Computed properties of Pd7Pb8 (P2/m)

This crystal was modelled from Pd7Sn8 (P2/m; itself a constructed crystal) by replacing Sn by Pb.

The geometry is from r2SCAN (VASP, 450 eV cutoff) under symmetry constraints. Values from PBEsol (VASP) and the machine-learned potential PET-MAD-S 1.6 follow a separate relaxation.

Computing times, on virtual CPUs of a shared Intel Xeon server
Method | k-points | One run
r2SCAN (VASP) | 6×8×3 | 3.5 min on 16 CPUs
PBEsol (VASP) | 6×8×3 | 2.4 min on 12 CPUs
PET-MAD-S 1.6 | n/a | under 1 s on 1 CPU
One run is the wall time to compute the 15-atom cell from scratch, at fixed geometry with those k-points, plus any analysis of its bands, orbitals and charges, which differs between methods.

The density of states is a broadened average over interpolated bands, and can be 20% or more from the value at the Fermi level itself.

The crystal is monoclinic (P2/m). Its primitive cell in POSCAR format:
Pd7Pb8
1.0
5.7654 0 0.0448
0 4.3895 0
-2.5997 0 13.1634
Pd Pb
7 8
Direct
0 0 0
0.5 0 0
0 0.5 0.5
0.3887 0 0.2262
0.6113 0 0.7738
0.1104 0.5 0.2876
0.8896 0.5 0.7124
0.1479 0 0.8155
0.8521 0 0.1845
0.2415 0 0.4283
0.7585 0 0.5717
0.2808 0.5 0.0855
0.7192 0.5 0.9145
0.3627 0.5 0.665
0.6373 0.5 0.335

Property | r2SCAN | PBEsol | PET-MAD-S 1.6
Formation energy (eV/atom) | −0.264 | −0.232 | −0.283
Volume per atom (Å³) | 22.24 | 21.55 | 22.19
Bulk modulus (GPa) | n/a | n/a | 76
Density of states within 0.4 eV of E_F (states/eV per atom) | 0.47 | 0.48 | n/a

It has no band gap in r2SCAN, and the states at the Fermi level are mainly Pd d and Pb p.

At 0 K, PET-MAD-S 1.6 finds no imaginary vibration in a supercell of 60 atoms.